Relaxed structures from a DFT study of Ga on P's site at the perfect screw dislocation in InP (F-43m)

They can include metastable forms and reference structures, such as a clean host or a free molecule. Learned potentials proposed many of the starting structures, and made any amorphous part.

Carriers that the clean core traps (288 In and 288 P atoms, charge -2), relaxed in r2SCAN:
576
Lattice="22.1075 -20.4519 2.0873 21.4886 20.4519 -2.0897 0 0 16.707" pbc="T T T"
In 31.324 10.651 -1.009
P 14.399 9.718 -0.806
P 28.898 9.851 -0.788
In 14.39 7.161 -0.716
P 26.494 6.43 -0.603
P 21.651 9.803 -0.569
In 16.805 10.589 -0.641
In 24.06 10.678 -0.608
P 16.806 13.145 -0.606
In 26.465 14.114 -0.627
P 19.252 6.371 -0.55
In 21.658 7.245 -0.524
P 24.053 13.236 -0.533
In 19.208 14.022 -0.507
In 19.275 3.816 -0.392
P 19.188 16.575 -0.341
In 21.585 17.462 -0.316
In 42.371 0.415 0.035
P 21.496 20.008 -0.015
In 6.029 0.493 0.106
In 31.281 0.548 0.199
P 26.752 -3.797 0.396
In 14.686 -3.067 0.411
P 5.921 3.036 0.417
In 29.167 -2.916 0.493
In 37.406 3.746 0.466
P 35.012 2.83 0.663
In 8.334 3.847 0.682
P 31.632 -7.215 0.844
In 12.286 -6.539 0.835
P 12.336 -4.024 0.782
P 8.329 6.417 0.78
In 32.556 7.227 0.933
P 10.75 9.78 1.005
P 32.551 9.791 1.042
In 10.749 7.213 1.116
P 9.84 -7.243 1.2
In 34.033 -6.373 1.214
In 13.174 10.591 1.239
P 34.005 -3.791 1.29
In 30.126 3.963 1.325
P 30.114 6.498 1.258
In 27.693 10.703 1.332
P 13.223 2.879 1.36
P 15.616 6.329 1.407
P 27.695 13.264 1.425
In 18.023 7.197 1.522
In 25.284 7.28 1.491
P 18.021 9.756 1.462
P 25.28 9.839 1.468
In 20.428 10.63 1.52
In 15.581 14.001 1.467
In 36.434 -3.034 1.637
In 7.356 -2.869 1.584
P 11.12 -0.637 1.558
P 27.74 3.02 1.629
In 15.618 3.767 1.567
P 22.876 6.404 1.57
P 20.42 13.187 1.579
In 22.826 14.064 1.574
P 4.952 -3.78 1.656
P 20.495 2.964 1.727
In 22.895 3.847 1.724
P 22.794 16.617 1.754
P 36.273 -0.495 2.021
In 13.432 0.358 1.972
In 20.591 0.418 2.046
In 27.708 0.456 1.976
P 18.203 -0.471 2.089
P 25.333 -0.416 2.056
In 38.696 0.381 2.109
In 2.386 0.455 2.089
P 7.238 -0.348 2.175
P 20.806 -17.487 2.414
In 23.207 -16.601 2.417
P 23.103 -3.836 2.382
In 18.279 -3.018 2.379
In 25.507 -2.951 2.435
P 15.883 -3.897 2.521
P 38.649 2.922 2.519
In 4.722 3.876 2.522
P 23.182 -14.045 2.567
In 18.328 -13.262 2.614
In 25.591 -13.176 2.643
In 20.735 -9.825 2.615
P 20.728 -7.267 2.557
In 23.135 -6.389 2.561
P 15.92 -14.138 2.725
P 18.328 -10.701 2.674
P 25.589 -10.615 2.668
P 28.003 -7.179 2.711
In 15.892 -6.449 2.668
P 30.46 -3.757 2.679
In 27.998 -9.736 2.806
In 11.045 -2.979 2.774
P 9.549 3.117 2.843
In 33.783 3.767 2.848
In 13.486 -9.855 2.897
P 13.488 -7.302 2.934
In 30.426 -6.322 2.89
P 33.781 6.34 2.969
In 9.498 0.573 3.108
In 31.295 0.57 3.121
In 31.332 10.672 3.17
P 35.284 -7.307 3.289
In 8.627 -6.326 3.334
P 11.983 6.347 3.255
In 32.845 -2.973 3.449
P 31.345 3.114 3.383
In 11.986 3.773 3.375
In 28.906 7.296 3.39
P 14.385 9.757 3.372
P 28.907 9.855 3.4
P 8.66 -3.76 3.545
In 14.394 7.193 3.462
In 16.798 10.603 3.535
In 26.462 14.102 3.544
P 19.244 6.355 3.627
P 26.497 6.438 3.575
P 21.648 9.793 3.607
In 24.057 10.668 3.569
P 16.792 13.161 3.569
P 24.052 13.226 3.642
P 37.681 -3.899 3.702
P 16.853 2.917 3.704
In 26.52 3.88 3.703
In 21.651 7.235 3.65
In 19.199 14.032 3.671
In 40.076 -3.019 3.843
In 3.708 -2.949 3.789
P 24.118 3.004 3.826
In 19.259 3.796 3.787
P 19.17 16.587 3.84
In 21.571 17.471 3.867
P 40 -0.471 4.132
P 21.806 -0.443 4.15
P 29.034 -0.35 4.05
In 16.898 0.377 4.114
In 24.184 0.457 4.135
P 14.474 -0.496 4.202
P 3.535 -0.414 4.169
In 42.388 0.417 4.176
In 5.91 0.456 4.248
P 21.465 20.017 4.175
In 35.23 0.358 4.251
P 24.426 -17.45 4.486
In 19.568 -16.653 4.525
P 19.498 -3.875 4.476
In 21.895 -2.989 4.451
In 19.519 -6.427 4.643
P 26.748 -3.781 4.57
In 14.635 -3.035 4.587
In 29.153 -2.872 4.64
P 5.942 3.02 4.596
P 19.553 -14.093 4.686
P 26.804 -14.019 4.737
In 21.96 -13.213 4.662
P 21.957 -10.654 4.705
In 24.367 -9.778 4.743
P 17.116 -7.304 4.741
P 24.362 -7.218 4.669
P 32.919 -0.635 4.673
In 37.417 3.768 4.661
In 14.709 -13.284 4.849
In 17.118 -9.859 4.777
In 26.772 -6.338 4.765
In 29.213 -13.166 4.921
P 14.713 -10.729 4.941
P 29.21 -10.61 4.911
P 12.207 -3.793 4.935
P 35.021 2.88 4.863
In 8.329 3.963 4.901
P 31.638 -7.243 5.023
In 12.235 -6.374 5.01
P 8.316 6.498 4.969
In 31.633 -9.8 5.141
In 32.546 7.212 5.104
P 10.753 9.791 5.186
P 32.547 9.778 5.213
In 10.757 7.227 5.294
P 9.834 -7.215 5.381
In 34.085 -6.539 5.388
P 34.133 -4.024 5.44
P 30.126 6.418 5.443
In 30.132 3.847 5.542
In 13.174 10.594 5.452
In 27.684 10.708 5.507
P 13.214 2.832 5.559
P 15.611 6.315 5.578
P 18.02 9.754 5.632
P 25.276 9.833 5.646
P 27.681 13.262 5.606
In 7.369 -2.919 5.731
P 22.871 6.405 5.746
In 18.018 7.193 5.696
In 25.279 7.273 5.67
In 20.428 10.631 5.694
P 20.424 13.189 5.749
In 15.581 13.993 5.662
In 22.832 14.069 5.747
P 4.953 -3.798 5.827
In 36.483 -3.068 5.812
P 27.718 3.037 5.806
In 15.608 3.747 5.752
P 20.496 2.964 5.9
In 22.897 3.849 5.895
P 22.808 16.625 5.921
In 9.481 0.545 6.027
In 27.825 0.494 6.117
P 18.191 -0.482 6.195
P 36.541 -0.534 6.222
P 25.419 -0.395 6.234
In 20.572 0.414 6.188
P 7.127 -0.409 6.297
In 38.874 0.389 6.285
In 2.37 0.454 6.302
In 13.316 0.323 6.358
In 18.265 -3.025 6.538
P 20.804 -17.489 6.584
In 23.204 -16.607 6.588
P 23.117 -3.827 6.567
In 25.52 -2.934 6.619
P 23.184 -14.05 6.741
P 20.734 -7.261 6.74
In 23.142 -6.382 6.742
P 15.873 -3.91 6.661
P 38.681 2.922 6.692
In 4.717 3.875 6.676
In 18.332 -13.253 6.794
In 25.592 -13.176 6.821
P 25.585 -10.618 6.843
In 20.739 -9.818 6.795
In 15.889 -6.462 6.828
P 30.416 -3.785 6.83
P 15.925 -14.121 6.916
P 18.332 -10.693 6.858
P 27.992 -7.2 6.881
In 13.48 -9.865 7.038
In 27.999 -9.757 6.978
P 13.479 -7.31 7.04
P 32.955 -0.579 7.001
P 9.537 2.985 6.968
In 30.409 -6.342 7.053
In 33.739 3.764 7.053
P 33.767 6.339 7.149
In 11.053 -3.095 7.16
In 31.324 10.651 7.344
In 32.85 -3.097 7.417
P 11.97 6.334 7.429
P 35.279 -7.305 7.538
In 8.612 -6.339 7.524
In 11.94 3.761 7.523
In 28.898 7.298 7.535
P 14.399 9.718 7.547
P 11.161 -0.578 7.581
P 31.335 2.989 7.611
In 14.39 7.161 7.637
P 28.898 9.85 7.565
P 8.619 -3.783 7.748
In 16.805 10.589 7.712
In 24.06 10.678 7.745
P 16.805 13.145 7.748
In 26.465 14.114 7.727
P 19.252 6.371 7.804
P 26.494 6.43 7.751
In 21.658 7.245 7.829
P 21.651 9.803 7.784
P 24.054 13.236 7.82
In 19.208 14.022 7.846
P 37.672 -3.908 7.916
P 16.881 2.927 7.885
In 26.514 3.871 7.903
In 40.064 -3.023 8.039
In 3.723 -2.936 7.96
P 24.108 3.003 8.002
In 19.275 3.816 7.962
P 19.188 16.575 8.013
In 21.585 17.462 8.038
In 35.113 0.322 8.218
P 3.623 -0.396 8.344
P 21.773 -0.437 8.314
P 28.923 -0.408 8.279
In 17.075 0.393 8.293
In 24.167 0.452 8.277
P 21.496 20.008 8.339
P 14.742 -0.533 8.355
P 39.989 -0.481 8.384
In 42.37 0.415 8.388
In 6.029 0.493 8.46
P 19.479 -3.867 8.649
In 21.879 -2.983 8.622
In 31.275 0.548 8.551
P 24.418 -17.447 8.665
In 19.586 -16.639 8.704
P 26.75 -3.798 8.749
In 21.968 -13.211 8.836
P 24.362 -7.225 8.847
In 19.507 -6.422 8.818
In 14.686 -3.067 8.765
In 29.166 -2.918 8.846
P 5.92 3.036 8.771
In 37.406 3.746 8.82
P 19.562 -14.085 8.862
P 26.806 -14.017 8.915
P 21.961 -10.654 8.882
In 24.369 -9.781 8.921
P 17.1 -7.294 8.92
In 26.772 -6.351 8.942
In 14.693 -13.266 9.031
In 17.105 -9.853 8.955
P 35.011 2.831 9.016
In 8.334 3.846 9.036
In 29.21 -13.145 9.131
P 14.69 -10.701 9.119
P 29.214 -10.59 9.1
P 12.336 -4.024 9.136
P 8.329 6.417 9.134
P 31.632 -7.215 9.198
In 12.286 -6.539 9.189
In 31.642 -9.781 9.321
In 32.555 7.227 9.287
P 10.75 9.78 9.359
P 32.552 9.791 9.396
In 10.749 7.213 9.47
P 9.84 -7.243 9.553
In 34.034 -6.373 9.568
P 34.004 -3.792 9.642
P 30.114 6.498 9.611
In 13.173 10.591 9.593
P 13.222 2.879 9.714
In 30.127 3.963 9.679
In 27.694 10.702 9.686
P 15.615 6.329 9.761
In 25.284 7.279 9.844
P 18.021 9.756 9.816
P 25.28 9.838 9.822
P 27.695 13.263 9.779
In 15.581 14.001 9.821
In 7.357 -2.869 9.938
P 11.119 -0.637 9.912
In 15.618 3.767 9.92
P 22.876 6.404 9.924
In 18.023 7.197 9.875
In 20.428 10.63 9.874
P 20.42 13.187 9.932
In 22.826 14.064 9.928
P 4.952 -3.78 10.01
In 36.433 -3.034 9.99
P 27.741 3.02 9.982
P 20.496 2.964 10.081
In 22.896 3.847 10.077
P 22.794 16.617 10.107
In 13.431 0.358 10.326
In 27.708 0.455 10.329
P 18.203 -0.471 10.443
P 36.27 -0.494 10.376
P 25.332 -0.416 10.41
In 20.591 0.418 10.4
In 2.385 0.455 10.442
P 7.239 -0.348 10.529
In 38.693 0.38 10.462
P 23.103 -3.836 10.736
In 18.279 -3.018 10.732
P 20.806 -17.487 10.767
In 23.207 -16.601 10.771
In 25.507 -2.951 10.789
P 23.182 -14.045 10.921
P 20.728 -7.267 10.91
In 23.134 -6.389 10.915
P 15.883 -3.897 10.875
P 38.649 2.921 10.873
In 4.722 3.876 10.875
In 18.327 -13.262 10.967
In 25.59 -13.176 10.997
P 18.328 -10.701 11.027
P 25.589 -10.615 11.021
In 20.735 -9.825 10.968
In 15.892 -6.449 11.022
P 30.459 -3.757 11.033
P 15.919 -14.138 11.079
P 28.003 -7.179 11.064
In 11.045 -2.979 11.129
In 27.998 -9.737 11.16
In 30.425 -6.323 11.244
P 9.549 3.116 11.196
In 33.784 3.768 11.203
In 13.486 -9.854 11.251
P 13.488 -7.302 11.288
P 33.782 6.341 11.322
In 9.499 0.572 11.463
In 31.295 0.574 11.473
In 31.332 10.672 11.523
P 35.284 -7.307 11.643
P 11.983 6.347 11.608
In 8.627 -6.326 11.688
P 31.346 3.117 11.739
In 11.986 3.772 11.729
In 28.906 7.296 11.743
P 14.385 9.757 11.726
In 32.844 -2.975 11.803
In 14.393 7.193 11.816
P 28.908 9.855 11.754
P 8.66 -3.76 11.899
P 26.497 6.438 11.928
In 16.798 10.603 11.888
In 24.057 10.668 11.922
P 16.792 13.161 11.923
In 26.462 14.102 11.897
P 19.244 6.355 11.981
In 21.651 7.235 12.004
P 21.648 9.793 11.96
P 24.052 13.225 11.995
In 19.199 14.033 12.025
P 37.68 -3.898 12.055
In 3.708 -2.949 12.142
P 16.853 2.917 12.058
In 19.259 3.796 12.141
In 26.521 3.879 12.056
In 40.076 -3.019 12.197
P 24.118 3.004 12.179
P 19.17 16.588 12.194
In 21.571 17.471 12.22
P 29.035 -0.35 12.403
P 40 -0.471 12.485
P 3.535 -0.414 12.522
P 21.806 -0.442 12.504
In 16.898 0.377 12.468
In 42.388 0.417 12.53
In 24.185 0.457 12.49
P 21.465 20.017 12.529
P 14.474 -0.496 12.556
In 35.229 0.359 12.608
In 5.91 0.456 12.602
P 24.426 -17.45 12.84
P 19.498 -3.875 12.83
In 21.895 -2.988 12.805
In 19.567 -16.653 12.879
P 26.749 -3.78 12.923
In 14.635 -3.035 12.94
P 5.942 3.02 12.95
P 19.553 -14.093 13.039
In 21.96 -13.213 13.016
P 24.362 -7.218 13.022
In 19.519 -6.427 12.996
In 29.154 -2.871 12.995
P 32.918 -0.635 13.024
In 37.417 3.768 13.015
P 26.804 -14.019 13.091
P 21.957 -10.654 13.059
In 17.118 -9.859 13.13
In 24.367 -9.778 13.096
P 17.117 -7.304 13.095
In 26.772 -6.337 13.119
In 14.709 -13.284 13.203
P 35.022 2.881 13.219
In 29.213 -13.166 13.275
P 14.713 -10.728 13.295
P 29.21 -10.609 13.265
P 12.207 -3.793 13.289
In 8.328 3.963 13.255
P 8.316 6.498 13.323
P 31.638 -7.243 13.377
In 12.235 -6.374 13.364
In 31.633 -9.8 13.495
In 32.546 7.212 13.458
P 10.753 9.791 13.54
In 10.757 7.227 13.648
P 32.547 9.779 13.567
P 9.834 -7.215 13.735
In 34.084 -6.539 13.741
P 34.133 -4.024 13.794
P 30.126 6.419 13.797
In 13.174 10.595 13.806
P 13.214 2.832 13.913
In 30.131 3.849 13.897
P 15.611 6.315 13.931
In 27.684 10.708 13.86
In 18.018 7.193 14.049
In 25.279 7.273 14.023
P 18.02 9.754 13.985
P 25.276 9.833 13.999
In 20.428 10.631 14.047
P 27.681 13.262 13.96
In 15.581 13.993 14.015
In 7.368 -2.919 14.085
In 15.608 3.747 14.106
P 22.871 6.405 14.1
P 20.424 13.189 14.102
In 22.832 14.069 14.1
P 4.952 -3.798 14.181
In 36.483 -3.068 14.166
P 27.719 3.037 14.161
In 22.897 3.849 14.249
P 20.496 2.964 14.253
P 22.808 16.625 14.274
In 9.48 0.545 14.382
P 18.191 -0.481 14.548
In 20.572 0.414 14.542
In 27.829 0.494 14.472
P 36.542 -0.535 14.577
P 25.422 -0.394 14.587
In 38.875 0.389 14.638
P 7.126 -0.409 14.651
In 13.316 0.323 14.713
In 2.37 0.454 14.656
P 20.804 -17.489 14.938
In 23.204 -16.607 14.941
P 23.118 -3.826 14.921
In 18.265 -3.025 14.892
P 15.873 -3.91 15.015
In 25.521 -2.934 14.972
P 38.681 2.921 15.046
In 4.717 3.875 15.029
P 23.184 -14.05 15.095
In 18.333 -13.252 15.147
In 20.74 -9.818 15.149
P 20.735 -7.26 15.094
In 23.142 -6.382 15.095
In 25.592 -13.175 15.174
P 18.332 -10.693 15.211
P 25.585 -10.618 15.196
P 27.993 -7.199 15.235
In 15.889 -6.462 15.182
P 30.417 -3.784 15.185
P 15.926 -14.121 15.269
In 27.999 -9.757 15.332
P 9.536 2.986 15.321
In 13.481 -9.865 15.391
P 13.479 -7.31 15.393
In 30.41 -6.341 15.407
P 32.958 -0.576 15.351
In 33.739 3.766 15.408
In 11.053 -3.095 15.514
P 33.767 6.34 15.502
In 32.852 -3.095 15.771
P 11.97 6.333 15.782
P 35.279 -7.304 15.891
In 8.612 -6.339 15.878
P 11.16 -0.579 15.935
In 11.94 3.761 15.877
In 28.898 7.298 15.889
P 31.335 2.989 15.964
P 8.619 -3.783 16.101
P 16.881 2.927 16.238
P 37.672 -3.908 16.27
In 3.723 -2.936 16.313
In 26.513 3.872 16.257
In 40.065 -3.023 16.392
P 24.107 3.003 16.355
P 28.927 -0.406 16.635
In 35.114 0.321 16.573
In 17.076 0.393 16.646
In 24.168 0.452 16.63
P 14.743 -0.533 16.709
P 39.99 -0.48 16.737
P 3.623 -0.396 16.698
P 21.773 -0.436 16.667
P 24.418 -17.447 17.018
P 19.479 -3.867 17.002
In 21.88 -2.983 16.976
In 19.585 -16.639 17.058
P 19.562 -14.085 17.215
In 21.968 -13.211 17.19
P 21.961 -10.654 17.235
P 24.363 -7.224 17.201
In 19.507 -6.422 17.172
P 26.806 -14.017 17.269
In 17.105 -9.853 17.309
In 24.37 -9.78 17.274
P 17.1 -7.294 17.274
In 26.773 -6.35 17.295
In 14.694 -13.266 17.384
In 29.21 -13.145 17.485
P 14.69 -10.701 17.473
P 29.214 -10.59 17.454
In 31.642 -9.78 17.675
